Relaxed point defects in GaPSi6 (R3m)

Each is one defect in a periodic cell, named by the atoms that it adds and removes. Nearby atoms may have rearranged, and its site needn't be the most stable one. Unless it was free, the lattice is the bulk crystal's, which may come from another functional.

One Ga vacancy (Ga7P8Si48, charge +1), loosely relaxed in r2SCAN:
63
Lattice="-7.6986 4.4448 6.2804 -7.6986 -4.4448 -6.2804 0 -8.8896 6.2804" pbc="T T T"
Ga -7.695 -8.89 -1.916
Si -9.58 -5.515 -1.909
Si -5.817 -5.5 -1.911
Si -7.686 -2.278 -1.921
Ga -11.545 -2.215 -1.912
Ga -3.845 -2.216 -1.916
Si -7.694 -6.666 -1.128
Si -9.622 -3.315 -1.106
Si -5.763 -3.312 -1.091
Si -9.544 -10.178 1.192
Si -5.808 -10.144 1.188
Ga -11.52 -6.653 1.197
Si -7.696 -6.709 1.211
Ga -3.868 -6.662 1.189
Si -9.636 -3.333 1.228
Si -5.762 -3.339 1.24
Si -13.561 -3.183 1.176
Si -1.856 -3.245 1.169
Ga -7.699 0.008 1.15
Si -11.602 0.082 1.153
Si -3.805 0.073 1.151
Si -7.64 -11.56 2.034
Si -9.597 -7.877 1.965
Si -5.789 -7.861 1.967
P -7.703 -4.468 1.975
Si -11.614 -4.374 1.977
Si -3.8 -4.401 1.988
Si -9.674 -1.11 1.992
Si -5.735 -1.115 1.999
Si -1.819 -0.961 2.011
Si -13.661 -0.846 2.013
Si -7.693 2.243 4.234
Si -13.524 -7.821 4.284
Si -9.62 -7.8 4.301
Si -5.764 -7.799 4.303
Si -1.862 -7.823 4.28
Si -3.798 -4.457 4.331
Si -11.589 -4.447 4.319
Si -9.639 -1.083 4.334
Si -5.752 -1.083 4.343
Ga -7.693 -4.439 4.362
P -7.694 -8.919 5.047
Si -11.572 -8.859 5.087
Si -3.816 -8.863 5.085
Si -13.488 -5.617 5.119
Si -9.645 -5.566 5.071
Si -5.747 -5.57 5.08
Si -1.894 -5.624 5.126
P -11.567 -2.216 5.057
Si -7.698 -2.198 5.091
P -3.831 -2.225 5.067
Si -9.589 1.144 5.097
Si -5.802 1.148 5.106
Si -9.615 -5.536 7.413
Si -5.757 -5.541 7.422
Si -7.693 -2.188 7.431
Si -7.691 -6.66 8.176
P -3.846 -6.65 8.238
P -11.523 -6.64 8.233
Si -9.608 -3.323 8.208
Si -5.781 -3.324 8.213
P -7.694 0.039 8.241
P -7.696 -4.523 11.392

One Ga vacancy (Ga7P8Si48, charge -1), loosely relaxed in r2SCAN:
63
Lattice="-7.6986 4.4448 6.2804 -7.6986 -4.4448 -6.2804 0 -8.8896 6.2804" pbc="T T T"
Si -7.693 -2.226 -2.009
Ga -7.695 -8.904 -1.92
Si -9.529 -5.542 -1.945
Si -5.87 -5.535 -1.948
Ga -11.543 -2.226 -1.909
Ga -3.849 -2.224 -1.909
Si -7.697 -6.692 -1.074
Si -9.595 -3.324 -1.147
Si -5.795 -3.322 -1.143
Si -9.536 -10.076 1.203
Si -5.843 -10.066 1.201
Ga -3.87 -6.652 1.176
Ga -11.52 -6.649 1.18
Si -13.557 -3.267 1.207
Si -9.636 -3.321 1.196
Si -5.757 -3.323 1.199
Si -1.842 -3.285 1.205
Si -11.824 0.02 1.18
Ga -7.695 0.009 1.195
Si -3.568 0.017 1.182
Si -7.695 -6.683 1.257
Si -7.681 -11.45 1.918
Si -9.613 -7.823 1.998
Si -5.775 -7.818 2
Si -11.585 -4.396 1.959
P -7.697 -4.434 1.976
Si -3.811 -4.404 1.961
Si -9.749 -1.087 1.963
Si -5.643 -1.089 1.964
Si -14.068 -1.009 1.987
Si -1.348 -1.043 1.991
Si -13.521 -7.785 4.271
Si -9.645 -7.789 4.347
Si -5.743 -7.788 4.349
Si -1.869 -7.784 4.271
Si -11.569 -4.442 4.307
Si -3.822 -4.445 4.31
Si -9.647 -1.083 4.307
Si -5.745 -1.082 4.309
Si -7.696 2.276 4.292
Ga -7.696 -4.442 4.367
P -11.585 -2.203 5.039
P -3.811 -2.207 5.044
Si -11.608 -8.869 5.114
P -7.694 -8.894 5.08
Si -3.78 -8.869 5.116
Si -13.467 -5.58 5.125
Si -9.643 -5.556 5.101
Si -5.748 -5.557 5.103
Si -1.921 -5.581 5.127
Si -7.696 -2.194 5.061
Si -9.591 1.133 5.124
Si -5.802 1.135 5.126
Si -9.648 -5.572 7.442
Si -5.739 -5.573 7.444
Si -7.694 -2.251 7.404
P -11.591 -6.672 8.238
P -3.794 -6.673 8.238
Si -7.694 -6.648 8.23
Si -9.624 -3.341 8.201
Si -5.765 -3.341 8.202
P -7.695 -0.054 8.234
P -7.695 -4.428 11.427

One Si vacancy (Ga8P8Si47, charge -2), loosely relaxed in r2SCAN:
63
Lattice="-7.6986 4.4448 6.2804 -7.6986 -4.4448 -6.2804 0 -8.8896 6.2804" pbc="T T T"
Ga -7.709 -4.406 -5.077
Si -5.809 -5.551 -1.962
Si -9.682 -5.55 -2.01
Si -7.749 -2.188 -1.998
Ga -7.717 -8.879 -1.913
Ga -11.571 -2.212 -1.933
Ga -3.875 -2.201 -1.927
Si -7.751 -6.624 -1.179
Si -9.639 -3.332 -1.172
Si -5.821 -3.313 -1.199
Si -5.802 -3.311 1.149
Si -3.879 0.002 1.125
Si -5.835 -9.967 1.177
Si -9.779 -9.846 1.197
Ga -3.886 -6.661 1.197
Si -7.984 -6.599 1.158
Si -13.379 -3.443 1.202
Si -9.672 -3.357 1.189
Si -1.909 -3.339 1.167
Si -11.585 -0.011 1.241
Ga -7.744 0.022 1.17
Si -7.805 -11.019 1.931
Si -5.942 -7.724 1.937
Si -11.458 -4.771 1.912
P -7.722 -4.414 1.931
Si -3.867 -4.417 1.94
Si -5.794 -1.095 1.923
Si -1.95 -1.101 1.928
Ga -10.336 -7.448 1.951
Si -13.489 -1.166 1.977
Si -9.651 -1.125 1.989
Si -13.467 -7.79 4.325
Si -9.774 -7.712 4.333
Si -5.846 -7.74 4.288
Si -1.942 -7.733 4.312
Si -11.553 -4.452 4.267
Ga -7.73 -4.442 4.346
Si -3.872 -4.384 4.286
Si -9.623 -1.116 4.341
Si -5.747 -1.113 4.277
Si -7.707 2.223 4.323
P -7.789 -8.842 5.039
Si -3.894 -8.842 5.058
Si -13.472 -5.555 5.11
Si -5.779 -5.526 5.114
Si -1.98 -5.525 5.126
P -11.572 -2.225 5.073
Si -7.665 -2.203 5.114
P -3.857 -2.191 5.131
Si -9.634 1.115 5.106
Si -5.79 1.094 5.127
Si -11.59 -8.887 5.195
Si -9.665 -5.532 5.165
Si -9.65 -5.526 7.496
Si -5.773 -5.53 7.478
Si -7.49 -2.235 7.468
P -3.888 -6.694 8.217
P -11.598 -6.645 8.242
P -7.661 -0.013 8.229
Si -7.721 -6.636 8.251
Si -9.554 -3.3 8.251
Si -5.379 -3.322 8.27
P -7.727 -4.429 11.353

One Si vacancy (Ga8P8Si47, charge -1, atomic moments summing to 0.5 μB), loosely relaxed in r2SCAN:
63
Lattice="-7.6986 4.4448 6.2804 -7.6986 -4.4448 -6.2804 0 -8.8896 6.2804" pbc="T T T"
Ga -7.709 -4.397 -5.082
Si -9.694 -5.571 -2.008
Si -5.806 -5.557 -1.964
Si -7.767 -2.19 -1.997
Ga -7.722 -8.876 -1.919
Ga -11.572 -2.212 -1.938
Ga -3.875 -2.207 -1.928
Si -7.756 -6.625 -1.186
Si -9.651 -3.353 -1.174
Si -5.832 -3.315 -1.21
Si -5.797 -3.306 1.137
Si -3.879 0.004 1.134
Si -5.839 -9.965 1.191
Si -9.793 -9.826 1.162
Ga -3.888 -6.662 1.187
Si -7.93 -6.587 1.158
Si -13.387 -3.462 1.193
Si -9.663 -3.379 1.185
Si -1.913 -3.329 1.157
Ga -7.745 0.027 1.167
Si -11.583 -0.022 1.251
Si -7.823 -11.002 1.935
P -7.71 -4.407 1.932
Si -3.867 -4.424 1.912
Si -5.8 -1.094 1.921
Si -1.947 -1.096 1.927
Si -5.927 -7.728 1.951
Ga -10.286 -7.408 1.963
Si -11.454 -4.754 1.969
Si -13.495 -1.176 1.976
Si -9.647 -1.137 1.987
Si -13.458 -7.771 4.349
Si -5.841 -7.741 4.3
Si -1.938 -7.746 4.313
Si -11.554 -4.457 4.309
Ga -7.728 -4.437 4.348
Si -3.869 -4.403 4.25
Si -9.624 -1.119 4.336
Si -5.736 -1.136 4.277
Si -7.688 2.22 4.325
Si -9.774 -7.699 4.357
P -7.791 -8.842 5.031
Si -3.891 -8.85 5.068
Si -13.483 -5.542 5.128
Si -5.773 -5.521 5.101
Si -1.981 -5.532 5.101
P -11.572 -2.228 5.069
Si -7.667 -2.201 5.11
P -3.857 -2.249 5.117
Si -9.625 1.116 5.095
Si -5.776 1.073 5.12
Si -11.588 -8.891 5.202
Si -9.657 -5.525 5.183
Si -9.644 -5.531 7.511
Si -5.752 -5.512 7.463
Si -7.541 -2.213 7.464
P -11.598 -6.653 8.24
P -3.882 -6.679 8.211
P -7.674 -0.003 8.227
Si -7.7 -6.626 8.255
Si -9.574 -3.306 8.255
Si -5.473 -3.283 8.283
P -7.714 -4.431 11.349

One P vacancy (Ga8P7Si48, charge -1), relaxed in r2SCAN:
63
Lattice="-7.6986 4.4448 6.2804 -7.6986 -4.4448 -6.2804 0 -8.8896 6.2804" pbc="T T T"
Ga -7.698 -4.442 -5.02
Ga -7.698 -8.881 -1.899
Si -9.637 -5.567 -1.897
Si -5.761 -5.567 -1.897
Si -7.698 -2.265 -1.926
Ga -11.563 -2.199 -1.918
Ga -3.834 -2.198 -1.919
Si -7.699 -6.667 -1.099
Si -9.637 -3.338 -1.117
Si -5.76 -3.338 -1.118
Si -9.661 -10.012 1.221
Si -5.735 -10.012 1.221
Si -13.504 -3.333 1.249
Si -1.894 -3.333 1.249
Si -11.54 0.031 1.226
Si -3.857 0.029 1.228
Si -7.698 -6.794 1.251
Ga -11.548 -6.666 1.264
Ga -3.85 -6.666 1.263
Si -9.721 -3.255 1.251
Si -5.677 -3.256 1.251
Ga -7.699 -0.014 1.253
Ga -7.698 -4.45 1.791
Si -7.698 -11.096 1.999
Si -9.63 -7.828 2.023
Si -5.767 -7.828 2.024
Si -11.579 -4.419 2.016
Si -3.819 -4.419 2.016
Si -13.457 -1.105 2.031
Si -9.654 -1.072 2.044
Si -5.744 -1.073 2.044
Si -1.939 -1.105 2.031
Si -11.337 -4.418 4.35
Si -13.462 -7.769 4.361
Si -9.56 -7.754 4.375
Si -5.835 -7.759 4.375
Si -1.933 -7.769 4.362
Si -4.059 -4.418 4.35
Si -9.553 -1.143 4.394
Si -5.846 -1.145 4.394
Si -7.698 2.212 4.413
P -7.699 -8.947 5.133
Si -9.125 -5.489 5.091
Si -6.264 -5.498 5.093
Si -7.701 -2.501 5.065
P -11.505 -2.215 5.137
P -3.893 -2.215 5.138
Si -11.525 -8.848 5.155
Si -3.869 -8.849 5.157
Si -13.369 -5.543 5.153
Si -2.028 -5.543 5.153
Si -9.622 1.096 5.179
Si -5.774 1.094 5.179
Si -7.698 -2.217 7.406
Si -9.525 -5.523 7.475
Si -5.87 -5.525 7.477
P -11.5 -6.647 8.222
P -3.895 -6.648 8.223
Si -9.586 -3.312 8.292
Si -5.81 -3.314 8.292
P -7.699 -0.018 8.275
Si -7.698 -6.68 8.355
P -7.697 -4.435 11.42

One P vacancy (Ga8P7Si48, charge -2, atomic moments summing to 0.5 μB), loosely relaxed in r2SCAN:
63
Lattice="-7.6986 4.4448 6.2804 -7.6986 -4.4448 -6.2804 0 -8.8896 6.2804" pbc="T T T"
Ga -7.698 -4.437 -5.021
Ga -7.701 -8.892 -1.906
Si -9.63 -5.558 -1.875
Si -5.764 -5.557 -1.877
Ga -11.568 -2.214 -1.897
Si -7.699 -2.228 -1.89
Ga -3.828 -2.215 -1.891
Si -7.696 -6.682 -1.093
Si -9.632 -3.325 -1.081
Si -5.765 -3.325 -1.082
Si -9.655 -10.017 1.234
Si -5.745 -10.017 1.236
Si -13.511 -3.331 1.236
Si -1.881 -3.329 1.233
Si -11.548 0.023 1.232
Si -3.843 0.026 1.224
Si -7.695 -6.786 1.261
Ga -11.542 -6.661 1.254
Ga -3.853 -6.66 1.253
Si -9.698 -3.281 1.302
Si -5.684 -3.273 1.298
Ga -7.698 -0.007 1.252
Si -7.7 -11.095 2.029
Si -9.629 -7.827 2.027
Si -5.763 -7.829 2.028
Ga -7.684 -4.472 1.955
Si -11.599 -4.415 2.018
Si -3.789 -4.414 2.016
Si -13.464 -1.106 2.043
Si -9.654 -1.075 2.045
Si -5.737 -1.067 2.044
Si -1.93 -1.105 2.044
Si -13.47 -7.774 4.344
Si -1.924 -7.772 4.346
Si -7.696 2.215 4.341
Si -9.61 -7.727 4.377
Si -5.79 -7.717 4.378
Si -11.456 -4.454 4.359
Si -3.95 -4.451 4.356
Si -9.535 -1.16 4.396
Si -5.854 -1.154 4.396
Si -9.371 -5.457 5.049
Si -6.07 -5.427 5.011
P -7.699 -8.88 5.132
Si -3.86 -8.859 5.15
Si -7.69 -2.519 5.061
P -11.515 -2.224 5.13
P -3.879 -2.221 5.131
Si -11.538 -8.864 5.156
Si -13.43 -5.554 5.164
Si -1.975 -5.551 5.162
Si -9.598 1.085 5.161
Si -5.795 1.087 5.163
Si -9.581 -5.529 7.421
Si -5.83 -5.52 7.397
Si -7.697 -2.226 7.385
P -3.885 -6.653 8.237
P -11.521 -6.656 8.25
Si -7.698 -6.646 8.269
Si -9.594 -3.324 8.27
Si -5.803 -3.324 8.267
P -7.697 -0.021 8.258
P -7.695 -4.444 11.411

One interstitial Ga atom (Ga9P8Si48, charge +1), loosely relaxed in r2SCAN:
65
Lattice="-7.6986 4.4448 6.2804 -7.6986 -4.4448 -6.2804 0 -8.8896 6.2804" pbc="T T T"
Ga -7.684 -4.446 -5.064
Ga -3.846 -2.222 -2.165
Si -5.755 -5.58 -1.951
Si -7.708 -2.223 -1.97
Ga -7.69 -8.891 -1.913
Si -9.627 -5.563 -1.934
Ga -11.547 -2.22 -1.912
Si -7.696 -6.656 -1.155
Si -5.796 -3.353 -1.155
Si -9.617 -3.339 -1.157
Ga -3.846 -2.234 0.284
Si -5.789 -9.983 1.149
Si -9.612 -9.978 1.184
Ga -11.546 -6.672 1.223
Si -7.708 -6.681 1.186
Ga -3.847 -6.669 1.218
Si -5.875 -3.387 1.243
Si -1.818 -3.387 1.243
Si -13.446 -3.343 1.19
Si -9.647 -3.344 1.19
Si -11.546 -0.032 1.156
Ga -7.709 0 1.217
Si -3.847 0.13 1.249
Si -7.697 -11.099 1.966
Si -9.612 -7.779 1.981
Si -5.783 -7.775 1.983
P -7.792 -4.478 1.987
Si -11.546 -4.44 1.971
Si -3.847 -4.434 1.98
Si -13.457 -1.12 1.983
Si -9.634 -1.12 1.983
Si -5.773 -1.104 2.001
Si -1.921 -1.104 2.002
Si -13.475 -7.785 4.325
Si -9.614 -7.785 4.324
Si -5.798 -7.783 4.327
Si -1.897 -7.784 4.327
Si -11.545 -4.463 4.312
Si -3.847 -4.458 4.327
Si -9.638 -1.135 4.329
Si -5.765 -1.119 4.346
Si -7.685 2.223 4.311
Ga -7.704 -4.447 4.367
Si -11.545 -8.881 5.103
P -7.703 -8.903 5.102
Si -3.848 -8.854 5.122
Si -13.469 -5.562 5.102
Si -9.623 -5.562 5.103
Si -5.765 -5.56 5.122
Si -1.929 -5.561 5.122
P -11.546 -2.246 5.102
Si -7.697 -2.212 5.124
P -3.846 -2.237 5.107
Si -9.595 1.091 5.126
Si -5.777 1.105 5.124
Si -9.604 -5.539 7.43
Si -5.78 -5.532 7.464
Si -7.684 -2.236 7.466
P -11.546 -6.659 8.087
Si -7.695 -6.654 8.247
P -3.847 -6.571 8.258
Si -9.609 -3.33 8.263
Si -5.781 -3.334 8.263
P -7.601 -0.034 8.269
P -7.689 -4.456 11.381

One interstitial Si atom (Ga8P8Si49, charge +2), loosely relaxed in r2SCAN:
65
Lattice="-7.6986 4.4448 6.2804 -7.6986 -4.4448 -6.2804 0 -8.8896 6.2804" pbc="T T T"
Ga -7.698 -4.449 -5.054
Si -9.585 -5.542 -2.001
Si -5.764 -5.537 -1.964
Si -7.677 -2.241 -1.957
Ga -7.697 -8.891 -1.925
Ga -11.537 -2.23 -1.922
Ga -3.837 -2.233 -1.913
Si -7.68 -6.655 -1.176
Si -9.601 -3.339 -1.158
Si -5.771 -3.339 -1.161
Ga -11.539 -6.665 0.92
Si -9.646 -10.034 1.184
Si -5.751 -10.018 1.204
Si -7.682 -6.652 1.169
Ga -3.842 -6.672 1.229
Si -13.499 -3.354 1.188
Si -9.575 -3.354 1.187
Si -5.761 -3.338 1.178
Si -1.91 -3.339 1.177
Si -11.535 -0.005 1.185
Ga -7.684 -0.004 1.224
Si -3.838 -0.026 1.158
Si -7.692 -11.098 1.982
Si -9.593 -7.802 2.009
Si -5.78 -7.792 1.98
P -7.669 -4.453 1.959
Si -11.537 -4.426 1.998
Si -3.835 -4.44 1.951
Si -13.451 -1.121 1.974
Si -9.623 -1.124 1.979
Si -5.76 -1.118 1.951
Si -1.919 -1.121 1.953
Si -11.534 -6.691 3.306
Si -5.746 -7.796 4.328
Si -1.927 -7.797 4.326
Si -3.837 -4.498 4.284
Si -9.609 -1.095 4.322
Si -5.788 -1.097 4.277
Si -7.695 2.204 4.324
Si -13.55 -7.821 4.384
Si -9.525 -7.822 4.386
Ga -7.677 -4.448 4.351
Si -11.537 -4.337 4.387
P -3.838 -2.226 4.912
Si -11.538 -8.875 5.11
P -7.611 -8.927 5.122
Si -3.836 -8.89 5.101
Si -13.453 -5.555 5.133
Si -9.621 -5.556 5.133
Si -5.754 -5.57 5.117
Si -1.92 -5.572 5.117
Si -7.69 -2.213 5.103
P -11.538 -2.145 5.117
Si -9.602 1.106 5.118
Si -5.772 1.105 5.124
Si -7.693 -2.208 7.448
Si -9.622 -5.574 7.485
Si -5.729 -5.59 7.465
P -3.838 -6.707 8.244
P -7.703 -0.011 8.243
P -11.535 -6.684 8.254
Si -7.682 -6.655 8.263
Si -5.783 -3.358 8.29
Si -9.599 -3.345 8.257
P -7.764 -4.483 11.406

One interstitial Si atom (Ga8P8Si49, charge -2), loosely relaxed in r2SCAN:
65
Lattice="-7.6986 4.4448 6.2804 -7.6986 -4.4448 -6.2804 0 -8.8896 6.2804" pbc="T T T"
Ga -7.695 -4.455 -5.069
Si -9.651 -5.559 -1.969
Si -5.8 -5.603 -1.975
Si -7.748 -2.249 -1.988
Ga -7.735 -8.902 -1.939
Ga -11.591 -2.253 -1.931
Ga -3.878 -2.213 -1.919
Si -5.812 -3.36 -1.281
Si -7.736 -6.681 -1.18
Si -9.661 -3.343 -1.156
Si -5.231 -2.965 0.876
Si -13.478 -3.37 1.147
Si -9.649 -10.018 1.164
Si -5.785 -10.005 1.189
Si -7.787 -6.785 1.159
Ga -11.585 -6.688 1.19
Ga -3.9 -6.66 1.183
Si -9.701 -3.337 1.185
Si -1.842 -3.344 1.189
Si -11.555 0.002 1.194
Ga -7.713 -0.026 1.188
Si -3.794 0.135 1.167
Si -7.723 -11.101 1.949
Si -9.674 -7.854 1.946
Si -11.592 -4.446 1.942
Si -3.741 -4.423 1.911
Si -5.664 -0.956 1.895
Si -5.827 -7.786 1.954
Si -13.463 -1.148 1.957
Si -9.646 -1.126 1.972
Si -1.943 -1.103 1.965
Si -8.116 -4.723 2.18
P -6.195 -3.88 2.648
Si -5.799 -1.199 4.23
Si -13.503 -7.796 4.314
Si -9.659 -7.83 4.298
Si -5.813 -7.764 4.303
Si -1.948 -7.771 4.299
Si -11.598 -4.48 4.294
Si -3.918 -4.454 4.253
Si -9.648 -1.12 4.318
Si -7.722 2.181 4.295
Ga -7.879 -4.51 4.609
Si -11.582 -8.91 5.123
P -7.725 -8.915 5.069
Si -3.872 -8.848 5.102
Si -13.511 -5.572 5.118
Si -5.822 -5.55 5.117
Si -1.982 -5.552 5.105
P -11.574 -2.252 5.069
Si -7.738 -2.227 5.125
P -3.868 -2.244 5.068
Si -5.815 1.033 5.074
Si -9.646 1.105 5.125
Si -9.779 -5.657 5.208
Si -9.701 -5.586 7.499
Si -5.775 -5.581 7.459
Si -7.728 -2.2 7.458
Si -7.726 -6.67 8.231
P -3.828 -6.609 8.247
Si -9.65 -3.326 8.237
Si -5.825 -3.35 8.242
P -7.648 0.015 8.237
P -11.588 -6.671 8.266
P -7.727 -4.468 11.357

One interstitial Si atom (Ga8P8Si49, charge -1, atomic moments summing to 0.4 μB), loosely relaxed in r2SCAN:
65
Lattice="-7.6986 4.4448 6.2804 -7.6986 -4.4448 -6.2804 0 -8.8896 6.2804" pbc="T T T"
Ga -7.69 -4.448 -5.07
Si -9.651 -5.565 -1.962
Si -5.797 -5.603 -1.974
Si -7.752 -2.233 -1.987
Ga -7.737 -8.905 -1.937
Ga -11.587 -2.247 -1.935
Ga -3.877 -2.221 -1.929
Si -5.82 -3.356 -1.292
Si -7.731 -6.682 -1.175
Si -9.657 -3.345 -1.166
Si -5.234 -2.957 0.87
Si -9.654 -10.021 1.159
Si -5.78 -10.01 1.191
Si -7.771 -6.804 1.163
Ga -11.579 -6.689 1.192
Ga -3.898 -6.656 1.188
Si -13.49 -3.363 1.155
Si -9.712 -3.331 1.173
Si -1.819 -3.328 1.174
Si -11.557 0 1.187
Ga -7.721 -0.023 1.186
Si -3.791 0.118 1.172
Si -9.669 -7.856 1.948
Si -11.601 -4.446 1.943
Si -3.709 -4.41 1.911
Si -5.673 -0.942 1.916
Si -7.725 -11.096 1.951
Si -5.813 -7.796 1.968
Si -13.464 -1.142 1.959
Si -9.652 -1.126 1.972
Si -1.931 -1.102 1.975
Si -8.166 -4.743 2.183
P -6.209 -3.891 2.606
Si -13.505 -7.792 4.315
Si -9.662 -7.823 4.3
Si -5.807 -7.771 4.315
Si -1.943 -7.78 4.295
Si -11.605 -4.473 4.294
Si -3.91 -4.458 4.259
Si -5.796 -1.162 4.26
Si -9.653 -1.123 4.316
Si -7.726 2.195 4.289
Ga -7.871 -4.521 4.606
Si -11.585 -8.907 5.119
P -7.73 -8.905 5.073
Si -3.867 -8.862 5.104
Si -13.511 -5.571 5.121
Si -5.812 -5.557 5.136
Si -1.981 -5.561 5.1
P -11.575 -2.25 5.072
Si -7.736 -2.227 5.113
P -3.878 -2.248 5.067
Si -9.638 1.103 5.117
Si -5.818 1.062 5.084
Si -9.787 -5.649 5.204
Si -7.722 -2.216 7.449
Si -9.705 -5.588 7.495
Si -5.771 -5.58 7.473
Si -7.726 -6.668 8.229
P -3.832 -6.622 8.243
Si -5.818 -3.35 8.245
Si -9.65 -3.331 8.231
P -7.654 -0.001 8.233
P -11.588 -6.683 8.26
P -7.725 -4.465 11.359

One interstitial P atom (Ga8P9Si48, charge +1), loosely relaxed in r2SCAN:
65
Lattice="-7.6986 4.4448 6.2804 -7.6986 -4.4448 -6.2804 0 -8.8896 6.2804" pbc="T T T"
Ga -7.734 -4.499 -5.105
Si -9.629 -5.568 -1.977
Si -5.786 -5.552 -2.012
Ga -11.577 -2.211 -1.961
Si -7.782 -2.213 -2.045
Ga -7.664 -8.883 -1.946
Ga -3.883 -2.234 -1.915
Si -5.89 -3.301 -1.266
Si -7.696 -6.654 -1.195
Si -9.66 -3.342 -1.204
P -4.272 -4.358 0.738
Ga -4.085 -6.741 0.994
Si -7.766 -6.677 1.149
Si -13.345 -3.308 1.118
Si -9.652 -3.336 1.14
Si -6.116 -3.252 1.062
Si -5.793 -10.041 1.156
Ga -11.584 -6.703 1.166
Si -1.698 -3.424 1.216
Si -11.562 0.031 1.154
Ga -7.769 0.048 1.179
Si -3.866 -0.044 1.155
Si -9.625 -10.017 1.251
Si -7.729 -11.143 1.938
Si -11.512 -4.471 1.896
Si -13.463 -1.101 1.93
Si -9.664 -1.116 1.941
Si -9.661 -7.787 1.991
Si -5.894 -7.834 1.989
P -7.813 -4.47 1.956
Si -1.965 -1.186 1.97
Si -5.819 -1.082 1.957
Si -2.978 -4.943 2.425
Si -11.559 -4.519 4.227
Si -13.502 -7.804 4.299
Si -9.643 -7.752 4.333
Si -5.807 -7.803 4.329
Si -9.626 -1.126 4.281
Si -5.773 -1.119 4.295
Si -7.747 2.184 4.301
Si -1.931 -7.745 4.386
Ga -7.719 -4.43 4.351
Si -3.821 -4.534 4.525
P -11.552 -2.311 4.93
P -3.852 -2.246 5.047
Si -11.564 -8.873 5.092
P -7.738 -8.899 5.063
Si -3.866 -8.887 5.099
Si -13.466 -5.59 5.094
Si -5.818 -5.59 5.115
Si -9.648 -5.533 5.121
Si -7.699 -2.199 5.091
Si -5.791 1.111 5.064
Si -1.862 -5.549 5.23
Si -9.663 1.062 5.155
Si -7.659 -2.158 7.435
Si -5.797 -5.581 7.456
Si -9.703 -5.429 7.468
P -3.867 -6.697 8.214
P -11.563 -6.639 8.236
Si -7.766 -6.599 8.243
Si -5.807 -3.364 8.234
P -7.462 0.039 8.223
Si -9.64 -3.094 8.324
P -7.722 -4.473 11.346

One interstitial P atom (Ga8P9Si48, charge +3), loosely relaxed in r2SCAN:
65
Lattice="-7.6986 4.4448 6.2804 -7.6986 -4.4448 -6.2804 0 -8.8896 6.2804" pbc="T T T"
Ga -7.687 -4.441 -5.038
Ga -3.868 -2.098 -2.438
Si -7.687 -2.173 -1.974
Ga -7.694 -8.89 -1.895
Si -9.627 -5.568 -1.912
Si -5.716 -5.594 -1.948
Ga -11.547 -2.236 -1.891
Si -7.687 -6.642 -1.133
Si -5.816 -3.374 -1.06
Si -9.584 -3.345 -1.139
P -3.835 -2.256 -0.201
Si -5.824 -9.964 1.108
Si -11.546 -0.108 1.124
Si -9.627 -9.986 1.207
Ga -11.545 -6.67 1.241
Si -7.698 -6.674 1.206
Ga -3.848 -6.67 1.243
Si -13.478 -3.352 1.208
Si -9.61 -3.351 1.207
Ga -7.708 0.004 1.242
Si -5.838 -3.358 1.295
Si -1.851 -3.362 1.297
Si -3.847 0.079 1.316
Si -7.695 -11.092 1.964
Si -9.611 -7.777 1.986
Si -5.777 -7.785 1.992
P -7.736 -4.474 2.01
Si -11.544 -4.433 1.955
Si -3.846 -4.437 1.997
Si -13.468 -1.129 1.989
Si -9.625 -1.129 1.989
Si -5.778 -1.099 2.023
Si -1.917 -1.102 2.024
Si -13.477 -7.783 4.32
Si -9.615 -7.783 4.321
Si -5.827 -7.803 4.333
Si -1.866 -7.803 4.333
Si -11.545 -4.464 4.29
Si -3.847 -4.444 4.346
Si -9.678 -1.149 4.333
Si -7.705 2.272 4.307
Ga -7.699 -4.444 4.385
Si -5.767 -1.123 4.367
Si -11.546 -8.883 5.076
P -7.715 -8.888 5.128
Si -13.463 -5.561 5.072
Si -9.628 -5.561 5.075
Si -5.751 -5.567 5.146
Si -1.943 -5.567 5.146
P -11.547 -2.269 5.127
Si -7.706 -2.197 5.149
P -3.848 -2.232 5.131
Si -5.81 1.099 5.142
Si -3.845 -8.829 5.208
Si -9.573 1.069 5.221
Si -9.569 -5.519 7.392
Si -5.766 -5.542 7.487
Si -7.694 -2.231 7.488
P -11.546 -6.69 7.898
Si -7.698 -6.648 8.245
P -3.847 -6.612 8.279
Si -9.617 -3.339 8.273
Si -5.78 -3.334 8.265
P -7.652 -0.031 8.291
P -7.678 -4.443 11.409

One interstitial P atom (Ga8P9Si48, charge -1), relaxed in r2SCAN:
65
Lattice="-7.6986 4.4448 6.2804 -7.6986 -4.4448 -6.2804 0 -8.8896 6.2804" pbc="T T T"
Ga -7.875 -4.453 -5.023
Ga -11.547 -2.267 -1.959
Ga -7.674 -8.922 -1.923
Si -5.771 -5.543 -1.94
Si -7.7 -2.263 -1.936
Si -9.621 -5.643 -1.776
Ga -3.857 -2.161 -1.783
Si -7.661 -6.699 -1.123
Si -9.628 -3.368 -1.14
Si -5.791 -3.337 -1.088
Si -5.77 -10.068 1.22
Si -9.613 -9.936 1.199
Si -7.708 -6.719 1.185
Ga -3.845 -6.714 1.236
Si -9.639 -3.357 1.212
Si -13.462 -3.335 1.205
Si -11.544 -0.031 1.2
Ga -7.63 -0.014 1.233
Ga -11.56 -6.687 1.285
Si -5.866 -3.466 1.26
Si -1.826 -3.509 1.268
P -3.826 -1.281 1.293
Si -5.813 -7.816 1.943
Si -7.724 -11.111 2.004
Si -9.605 -7.771 2.019
P -7.769 -4.537 1.973
Si -3.859 -4.484 2.008
Si -11.56 -4.442 2.008
Si -13.511 -1.089 1.983
Si -9.599 -1.122 2.001
Si -5.857 -1.315 2.134
Si -1.838 -1.421 2.237
Si -5.904 -7.737 4.245
Si -1.906 -7.738 4.242
Si -3.859 -4.484 4.344
Si -13.493 -7.837 4.368
Si -9.639 -7.804 4.364
Si -11.566 -4.471 4.355
Ga -7.733 -4.465 4.363
Si -5.795 -1.15 4.43
Si -9.644 -1.098 4.355
Si -7.713 2.203 4.354
Si -3.922 -8.709 4.833
Si -11.555 -8.928 5.131
P -7.718 -8.919 5.112
Si -5.799 -5.559 5.136
Si -1.926 -5.552 5.127
P -11.564 -2.234 5.114
Si -7.73 -2.236 5.129
Si -5.782 1.1 5.132
Si -13.472 -5.609 5.156
Si -9.647 -5.582 5.154
P -3.881 -2.274 5.175
Si -9.621 1.114 5.199
Si -3.096 -8.219 6.899
Si -7.651 -2.294 7.442
Si -9.636 -5.606 7.494
Si -5.81 -5.542 7.485
P -3.845 -6.521 8.198
Si -9.563 -3.352 8.208
P -7.596 -0.122 8.244
P -11.549 -6.7 8.284
Si -7.698 -6.677 8.288
Si -5.784 -3.368 8.306
P -7.749 -4.458 11.404
